Relaxed structures: amorphous Si39Sb19Se31Te11

A learned potential made each cell by melting and quenching, and DFT then relaxed it at 0 K.

A cell of the glass, with its volume free (Sb18Se30Si38Te11), relaxed in r2SCAN+rVV10:
97
Lattice="14.2492 0 0 0 14.2492 0 0 0 14.2492" pbc="T T T"
Si 7.811 6.701 0.109
Sb 8.371 4.154 0.359
Si 4.43 13.572 0.439
Si 5.487 6.814 0.494
Te 6.422 0.856 0.625
Se 11.242 1.78 0.835
Te 12.162 11.242 0.861
Si 12.43 5.396 1.054
Te 4.694 4.53 1.254
Se 8.81 8.34 1.371
Si 10.654 3.937 1.513
Sb 9.017 12.531 1.709
Si 3.567 9.99 1.784
Si 6.658 11.459 2.065
Se 14.219 4.539 2.23
Se 12.117 7.35 2.253
Si 5.103 8.263 2.349
Si 4.422 12.149 2.337
Si 6.842 3.911 2.448
Si 10.565 0.392 2.563
Se 0.105 13.551 2.568
Si 7.204 9.26 2.79
Si 12.199 12.933 2.779
Si 6.441 1.697 3.063
Se 1.691 9.768 3.142
Te 2.446 2.209 3.251
Si 13.251 6.009 3.715
Si 10.241 4.029 3.82
Se 4.171 6.895 3.931
Te 8.04 5.319 4.202
Si 9.413 11.737 4.2
Si 4.516 1.29 4.321
Si 10.126 1.761 4.436
Si 4.27 13.215 4.449
Si 2.466 8.233 4.609
Se 11.691 11.785 4.704
Sb 0.711 0.577 4.762
Si 7.949 1.116 4.778
Te 8.544 9.416 4.91
Se 11.812 5.015 5.21
Si 0.641 6.862 5.178
Si 8.229 13.215 5.605
Se 2.339 13.006 5.663
Se 1.544 4.92 6.092
Sb 5.918 12.112 6.183
Te 11.384 1.631 6.577
Se 3.189 9.243 6.574
Sb 4.581 2.236 6.721
Sb 7.426 2.757 6.738
Se 13.775 8.247 6.652
Sb 9.84 13.628 7.676
Si 1.557 8.252 7.784
Si 1.695 5.951 8.141
Sb 5.186 14.064 8.181
Se 12.826 11.206 8.515
Sb 6.868 5.497 8.729
Sb 10.025 8.613 8.658
Te 8.354 11.151 8.729
Te 9.762 5.359 8.783
Sb 7.751 0.928 8.95
Se 1.374 2.794 9.234
Se 3.657 5.465 9.239
Sb 13.525 5.771 9.168
Se 1.772 13.143 9.204
Te 6.302 8.215 9.257
Se 1.571 9.186 9.834
Si 13.905 12.587 9.911
Se 13.043 0.469 10.149
Si 1.072 0.78 10.278
Si 13.94 7.99 10.477
Sb 11.922 9.723 10.531
Si 8.416 8.3 10.631
Si 2.693 3.995 10.744
Si 8.429 11.87 11.142
Se 6.592 4.58 11.182
Sb 12.673 3.98 11.384
Sb 9.193 4.18 11.443
Se 6.401 12.998 11.469
Se 4.021 2.372 11.746
Se 9.936 13.48 11.758
Se 14.059 11.756 12.036
Se 3.221 11.073 12.197
Si 2.053 1.325 12.338
Si 8.946 6.658 12.257
Se 8.694 9.921 12.259
Sb 4.274 7.493 12.545
Si 0.357 7.164 12.559
Se 11.048 7.59 12.819
Sb 2.267 5.431 12.963
Si 12.669 5.965 13.064
Si 5.098 12.005 13.082
Sb 12.245 13.244 13.128
Te 0.131 2.73 13.33
Si 2.928 9.373 13.793
Se 0.714 8.788 14.136
Se 2.272 0.069 14.229
Se 6.243 10.416 14.243

A cell of the glass, with its volume free (Sb20Se32Si40Te11), relaxed in r2SCAN+rVV10:
103
Lattice="14.3532 0 0 0 14.3532 0 0 0 14.3532" pbc="T T T"
Si 6.605 2.046 0.255
Sb 9.623 7.515 0.398
Sb 0.677 10.425 0.662
Si 7.877 3.956 0.78
Sb 2.919 1.919 0.859
Sb 1.327 6.43 0.928
Si 10.144 3.75 1.172
Sb 13.957 4.108 1.158
Se 13.791 8.168 1.289
Se 12.016 0.787 1.425
Sb 12.845 12.409 1.583
Se 8.913 11.722 1.877
Si 5.236 1.655 2.113
Se 5.835 6.883 2.122
Si 10.344 5.77 2.283
Se 2.16 11.616 2.567
Si 10.805 2.138 2.711
Si 7.024 4.995 2.721
Si 12.546 5.229 3.084
Si 10.842 11.383 3.13
Te 1.216 1.186 3.179
Se 2.946 8.465 3.222
Te 8.514 1.263 3.342
Si 0.508 12.986 3.301
Se 3.249 4.581 3.36
Sb 5.216 13.74 3.359
Si 5.346 3.526 3.539
Si 7.396 12.204 3.548
Se 10.587 9.122 3.617
Si 4.223 6.628 3.705
Se 6.043 10.299 3.804
Se 8.787 5.688 4.029
Se 14.055 10.12 4.448
Te 12.005 3.27 4.648
Si 13.675 6.731 4.552
Si 1.114 8.299 4.627
Si 12.378 8.662 4.99
Se 10.868 12.617 5.039
Si 5.889 0.734 5.524
Si 8.613 12.605 5.546
Si 1.996 0.581 5.613
Se 0.519 13.159 5.643
Se 5.518 3.013 5.73
Se 4.994 6.537 5.896
Si 5.682 10.426 6.053
Sb 8.39 0.758 6.236
Se 13.951 5.446 6.443
Si 4.052 0.041 6.738
Se 1.103 2.425 6.683
Si 1.959 8.496 6.821
Si 4.374 8.551 6.847
Se 11.54 8.722 7.131
Te 7.98 10.686 7.117
Sb 3.88 11.905 7.256
Te 9.307 4.272 7.604
Se 11.618 1.106 7.78
Si 1.121 6.539 7.783
Se 0.783 10.193 7.838
Sb 3.066 4.889 8.336
Se 12.333 12.152 8.319
Si 13.29 9.046 8.627
Si 3.925 1.079 8.838
Si 1.748 1.932 8.852
Sb 7.725 7.775 8.917
Si 5.203 8.285 9.045
Sb 11.429 3.345 9.21
Se 5.628 2.537 9.315
Sb 7.809 1.018 9.42
Si 12.539 14.158 9.386
Si 5.135 12.137 9.544
Te 14.171 7.045 9.858
Si 0.371 0.418 9.987
Sb 8.201 5.037 10.112
Si 12.253 10.629 10.055
Se 9.306 12.477 10.074
Se 1.57 3.78 10.158
Se 4.261 6.444 10.227
Se 1.645 12.871 10.239
Te 10.7 6.43 10.456
Si 4.612 10.061 10.469
Si 7.123 13.05 10.515
Si 3.742 13.798 10.484
Se 2.412 9.669 11.096
Si 10.053 10.516 11.084
Sb 9.676 2.379 11.32
Sb 8.259 8.662 11.57
Sb 11.691 14.276 11.881
Si 3.102 7.693 11.976
Te 14.06 1.509 12.153
Sb 13.335 11.671 12.202
Si 5.941 9.705 12.328
Si 4.507 0.149 12.627
Se 1.593 6.166 12.682
Si 6.5 13.258 12.761
Se 5.047 2.41 12.88
Sb 11.844 6.802 13.034
Te 7.766 5.78 13.421
Se 4.799 8.004 13.447
Te 10.958 10.748 13.438
Sb 11.781 3.966 13.528
Se 5.884 11.358 13.926
Te 8.248 0.238 13.979
Se 3.054 13.845 14.268

A cell of the glass, with its volume free (Sb18Se30Si38Te11), relaxed in r2SCAN+rVV10:
97
Lattice="14.0207 0 0 0 14.0207 0 0 0 14.0207" pbc="T T T"
Si 11.802 1.77 0.212
Te 0.483 7.29 0.239
Si 8.462 13.437 0.451
Se 11.275 10.782 0.623
Si 9.574 1.489 0.869
Se 5.396 1.572 1.048
Si 9.665 5.177 0.971
Te 6.101 10.212 1.061
Si 12.516 12.685 1.235
Te 7.329 6.023 1.332
Sb 1.697 1.706 1.428
Se 11.023 7.448 1.628
Sb 2.184 5.663 1.821
Se 0.446 11.622 1.906
Si 13.236 2.129 2.091
Si 7.103 12.317 2.076
Sb 7.958 8.488 2.497
Si 5.413 13.893 2.546
Se 13.05 4.353 2.617
Se 3.656 12.385 2.567
Si 1.635 13.457 2.636
Se 3.337 7.801 2.799
Si 10.764 4.179 2.88
Sb 9.538 1.841 3.394
Sb 11.073 13.325 3.574
Si 11.402 7.425 3.81
Se 4.038 4.301 3.917
Si 12.978 0.939 4.15
Se 13.692 7.79 4.092
Te 7.839 11.533 4.405
Si 4.293 6.528 4.459
Sb 6.456 3.429 4.744
Se 10.398 5.58 4.694
Se 1.058 0.167 4.753
Te 5.49 0.783 4.898
Sb 6.735 7.474 4.95
Sb 5.489 10.046 4.951
Se 10.675 9.064 5.309
Sb 2.166 10.508 5.382
Si 12.889 9.128 5.78
Se 12.461 2.325 5.917
Se 13.693 11.19 6.064
Si 3.015 6.533 6.447
Se 9.967 13.395 6.396
Sb 0.706 5.301 6.705
Te 9.035 3.27 6.838
Se 3.356 12.307 6.89
Si 10.708 1.306 7.058
Si 5.499 3.744 7.222
Si 2.386 8.611 7.284
Si 5.067 10.83 7.439
Se 3.633 2.343 7.504
Sb 13.992 7.827 7.874
Si 4.507 5.688 8.039
Se 5.903 7.488 8.247
Si 7.294 3.081 8.603
Te 7.176 11.473 8.644
Si 4.226 9.047 8.691
Se 10.707 10.662 8.767
Se 13.158 13.569 8.959
Se 6.766 0.909 9.073
Se 11.509 4.755 9.102
Si 1.272 4.742 9.228
Si 11.443 1.075 9.263
Se 9.343 7.425 9.298
Si 4.55 1.407 9.387
Se 0.487 2.619 9.496
Si 3.492 4.897 10.046
Si 12.173 11.842 10.076
Te 3.483 13.275 10.139
Si 12.358 2.954 10.27
Si 9.756 5.463 10.442
Se 7.782 4.267 10.528
Si 10.201 9.208 10.476
Sb 0.067 6.749 10.611
Se 9.788 0.419 10.714
Se 13.867 10.534 10.786
Si 4.739 9.319 10.986
Si 6.464 10.949 11.038
Se 4.305 2.966 11.053
Si 11.205 13.021 11.835
Se 5.696 7.446 11.91
Si 3.76 6.23 12.008
Sb 12.329 8.735 12.032
Si 1.938 7.674 12.242
Sb 8.454 9.804 12.353
Te 2.855 10.001 12.531
Sb 4.991 12.595 12.481
Si 12.168 3.463 12.603
Sb 1.186 1.015 12.702
Sb 10.988 5.79 12.751
Sb 6.748 0.76 12.946
Te 0.622 3.881 12.952
Si 9.761 11.88 13.27
Si 12.83 13.967 13.274
Se 8.571 3.256 13.845
Te 4.071 4.728 13.993

A cell of the glass, with its volume free (Sb20Se32Si40Te11), relaxed in r2SCAN+rVV10:
103
Lattice="14.3882 0 0 0 14.3882 0 0 0 14.3882" pbc="T T T"
Si 4.749 12.203 0.001
Te 1.407 1.851 0.068
Se 0.971 8.477 0.24
Si 8.16 12.787 0.168
Se 9.103 6.869 0.275
Si 8.53 4.797 1.011
Se 11.939 8.75 1.132
Se 2.737 11.743 1.078
Te 10.207 13.943 1.151
Se 4.658 8.334 1.401
Si 2.658 9.429 1.426
Se 6.364 12.655 1.597
Si 10.179 10.067 1.791
Se 6.563 5.171 2.119
Se 2.736 5.274 2.067
Se 4.755 1.594 2.259
Sb 12.298 2.451 2.401
Se 13.465 11.529 2.473
Si 9.856 3.57 2.554
Si 11.215 12.072 2.589
Se 8.247 1.883 2.677
Te 0.86 0.265 3.007
Si 6.307 3.09 2.999
Si 3.515 7.193 3.098
Sb 13.669 4.897 3.18
Sb 11.242 7.337 3.19
Se 9.089 8.846 3.368
Se 1.851 8.807 3.458
Sb 4.231 11.902 4.225
Si 0 12.648 4.277
Sb 1.887 4.445 4.386
Si 4.412 1.385 4.565
Si 2.086 1.818 4.588
Se 10.644 13.078 4.557
Sb 9.614 4.644 5.009
Se 4.507 6.804 5.006
Se 12.627 8.66 4.95
Se 5.522 3.378 5.113
Sb 5.764 9.526 5.073
Sb 1.83 11.434 5.706
Sb 5.779 13.785 5.699
Te 12.421 4.715 5.762
Si 12.599 12.965 5.754
Se 7.895 11.021 5.999
Te 9.317 2.251 6.432
Si 13.348 7.07 6.42
Sb 12.862 1.078 6.525
Si 1.142 1.218 6.64
Se 1.101 6.705 6.552
Si 2.124 13.567 7.188
Te 12.321 11.062 7.403
Se 8.938 7.868 7.807
Si 7.587 9.777 7.835
Sb 5.12 9.003 7.853
Si 4.373 13.45 7.886
Se 5.847 1.909 8.062
Se 1.524 9.35 8.376
Sb 1.969 2.878 8.531
Se 8.718 13.067 8.539
Sb 7.921 3.49 8.608
Se 12.605 7.478 8.554
Sb 3.672 5.288 8.73
Si 12.268 0.307 8.941
Si 4.55 11.329 8.916
Si 13.256 12.602 9.143
Si 1.144 12.945 9.162
Sb 13.836 3.741 9.529
Si 0.318 7.756 9.493
Si 4.886 0.609 9.699
Si 2.353 11.039 9.747
Si 8.158 11.115 9.694
Si 10.087 0.051 9.771
Si 9.154 7.895 10.068
Se 9.017 2.007 10.425
Si 1.858 6.204 10.378
Si 13.505 1.409 10.578
Si 2.973 1.662 10.645
Sb 5.243 3.847 10.65
Se 9.938 10.016 10.652
Si 1.14 0.172 10.841
Si 6.051 11.579 10.754
Te 10.68 6.089 10.968
Te 7.043 7.234 11.318
Se 12.961 11.877 11.361
Se 13.848 8.458 11.535
Si 5.923 13.795 11.538
Si 0.769 4.541 11.631
Se 3.177 7.622 11.594
Si 2.404 10.992 12.071
Sb 10.832 13.478 12.151
Sb 11.764 1.847 12.449
Si 2.421 3.082 12.473
Si 1.484 8.914 12.473
Si 8.769 5.897 12.621
Sb 4.939 10.244 12.717
Sb 0.704 12.927 12.841
Se 7.871 14.318 12.804
Se 4.278 14.116 13.147
Te 4.405 4.354 13.282
Se 8.303 3.763 13.354
Te 13.549 5.094 13.539
Te 8.909 10.449 14.02
Si 13.382 2.66 14.333

A cell of the glass, with its volume free (Sb18Se30Si38Te11), relaxed in r2SCAN+rVV10:
97
Lattice="14.0609 0 0 0 14.0609 0 0 0 14.0609" pbc="T T T"
Si 9.314 10.887 0.133
Si 10.817 9.106 0.301
Te 10.974 3.012 0.423
Se 5.55 7.004 0.581
Se 3.595 10.206 0.599
Se 7.203 10.155 0.653
Si 3.829 1.669 0.778
Se 12.031 13.141 0.946
Se 9.788 7.234 1.152
Si 12.946 9.642 1.242
Si 2.002 7.105 1.419
Si 4.659 5.099 1.462
Sb 1.88 12.754 1.471
Sb 13.471 7.095 1.675
Sb 1.427 1.582 1.783
Si 10.098 12.304 1.798
Si 8.694 0.11 1.936
Sb 7.508 7.999 2.175
Se 7.934 4.582 2.354
Si 3.087 8.96 2.365
Si 10.177 1.879 2.574
Se 2.608 5.213 2.552
Si 5.138 1.726 2.747
Sb 13.46 11.835 2.695
Se 5.366 12.351 2.958
Si 5.861 3.931 3.082
Si 6.752 0.114 3.295
Se 12.228 1.416 3.529
Se 1.553 9.977 3.813
Si 9.158 3.494 3.936
Si 10.289 11.24 3.88
Se 4.613 8.598 4.121
Se 11.306 9.167 4.231
Se 8.092 10.677 4.249
Sb 2.957 1.834 4.292
Te 11.096 4.976 4.591
Si 4.204 12.474 4.936
Se 2.157 13.468 4.915
Si 3.372 10.236 5.224
Se 5.583 4.352 5.272
Si 11.909 2.722 5.416
Se 10.963 12.853 5.411
Si 7.298 0.342 5.575
Te 14.032 7.071 5.586
Sb 7.805 2.948 6.126
Se 0.044 2.738 6.18
Si 10.866 9.506 6.468
Si 8.721 10.698 6.455
Sb 2.213 5.695 6.551
Si 8.98 13.021 6.593
Se 5.322 13.707 6.569
Se 10.499 1.942 6.95
Se 12.812 10.539 7.278
Si 0.251 8.803 7.393
Se 7.007 9.564 7.419
Si 2.463 9.67 7.363
Se 10.531 7.451 7.453
Te 3.794 7.624 8.048
Si 14.031 2.475 8.463
Si 1.192 5.805 8.93
Te 2.339 11.719 8.851
Si 9.263 13.53 8.863
Se 2.211 2.44 9.012
Se 13.146 4.531 9.109
Se 13.321 0.454 9.277
Te 7.761 1.494 9.382
Se 0.131 7.766 9.514
Si 9.936 8.364 9.466
Si 7.946 9.613 9.525
Te 5.83 12.323 9.823
Si 11.11 0.44 9.975
Te 5.076 4.816 9.972
Si 2.6 4.41 10.241
Si 8.309 11.859 10.25
Sb 10.166 2.811 10.456
Se 11.456 9.804 10.459
Sb 4.979 1.08 10.775
Te 6.207 8.482 10.944
Te 9.772 6.6 11.244
Sb 2.528 10.643 11.544
Sb 12.599 4.395 11.815
Se 11.41 13.226 11.876
Si 5.685 3.333 12.008
Si 11.361 8.354 12.204
Sb 5.385 10.929 12.243
Si 9.255 12.436 12.36
Si 2.242 4.433 12.558
Sb 1.46 13.18 12.655
Si 9.176 2.382 12.831
Sb 13.634 7.19 12.794
Se 0.448 3.059 12.929
Se 7.649 4.13 12.872
Sb 2.494 7.043 12.885
Te 13.756 10.223 12.991
Sb 4.229 13.797 13.183
Sb 7.807 0.268 13.512
Si 4.134 3.686 13.712

A cell of the glass, with its volume free (Sb20Se32Si40Te11), relaxed in r2SCAN+rVV10:
103
Lattice="14.5913 0 0 0 14.5913 0 0 0 14.5913" pbc="T T T"
Si 2.977 12.454 0.133
Se 4.957 13.638 0.131
Te 13.203 4.373 0.264
Se 7.027 1.649 0.391
Si 11.207 9.127 0.881
Se 3.296 10.325 0.904
Sb 13.559 10.226 1.164
Si 8.412 3.249 1.298
Sb 3.91 3.904 1.386
Te 1.423 13.816 1.56
Se 10.715 7.056 1.781
Sb 3.934 6.791 1.905
Se 9.873 10.695 1.901
Se 10.072 2.284 2.493
Se 6.227 7.951 2.51
Se 0.351 6.906 2.629
Sb 1.319 3.355 2.694
Se 7.175 4.502 2.789
Se 8.465 13.832 3.32
Si 14.121 8.932 3.361
Te 5.021 1.009 3.743
Si 8.737 1.379 4.125
Si 1.308 5.492 4.171
Si 6.769 2.764 4.268
Si 3.506 6.106 4.334
Te 5.85 11.479 4.33
Sb 13.325 12.832 4.278
Si 5.782 8.938 4.542
Sb 2.386 1.486 4.656
Se 12.355 1.55 4.843
Sb 0.868 10.901 4.829
Se 12.463 8.641 4.907
Si 8.078 12.413 5.105
Se 9.738 10.839 5.246
Se 12.526 5.312 5.474
Sb 3.413 8.394 5.505
Si 10.289 1.288 5.855
Si 11.403 12.214 6.017
Si 4.344 4.716 6.077
Si 0.107 5.653 6.105
Te 7.516 8.101 6.135
Se 6.494 3.883 6.266
Sb 0.595 13.592 6.334
Si 12.288 3.263 6.369
Si 13.987 9.508 6.47
Si 2.828 3.012 6.718
Se 10.117 3.238 7.06
Se 8 13.457 7.151
Si 10.264 13.973 7.168
Si 4.125 6.696 7.37
Si 0.284 7.54 7.486
Si 0.862 3.996 7.56
Si 12.688 11.111 7.59
Se 13.694 2.586 8.047
Si 5.952 7.924 8.072
Se 10.376 8.602 8.245
Se 5.062 0.237 8.408
Se 13.882 12.878 8.457
Te 4.62 10.078 8.601
Si 3.539 1.917 8.681
Si 2.257 7.123 8.703
Se 13.451 6.468 8.984
Si 11.594 10.196 9.391
Se 7.213 6.68 9.532
Sb 11.31 14.542 9.521
Te 1.526 1.039 9.934
Sb 1.084 5.143 9.892
Se 0.919 10.451 9.9
Te 4.446 3.902 10.002
Si 9.191 7.766 10.021
Si 2.738 8.986 10.033
Sb 9.522 2.134 10.413
Sb 10.169 12.058 10.63
Si 5.294 14.561 10.698
Se 10.391 6.041 10.945
Si 13.41 9.763 10.89
Te 5.957 12.159 11.068
Se 7.246 1.102 11.532
Se 8.62 9.318 11.536
Sb 13.859 7.461 11.92
Sb 12.983 3.514 12.129
Se 3.63 8.572 12.113
Sb 3.079 0.519 12.234
Si 4.132 2.905 12.333
Sb 13.452 0.668 12.568
Si 11.37 7.293 12.625
Sb 12.238 11.447 12.587
Se 1.989 11.984 12.706
Si 10.625 2.535 12.763
Te 7.33 5.018 12.89
Si 6.389 2.708 13.047
Si 10.475 9.494 13.15
Te 2.735 4.63 13.499
Si 2.236 9.828 13.484
Si 6.477 12.333 13.532
Se 8.598 13.114 13.9
Se 11.275 0.733 14.03
Si 9.464 4.219 14.028
Sb 0.92 1.431 14.414
Sb 0.453 8.225 14.365
Se 6.688 10.227 14.366
Si 8.908 10.884 14.431
Si 11.153 5.833 14.47
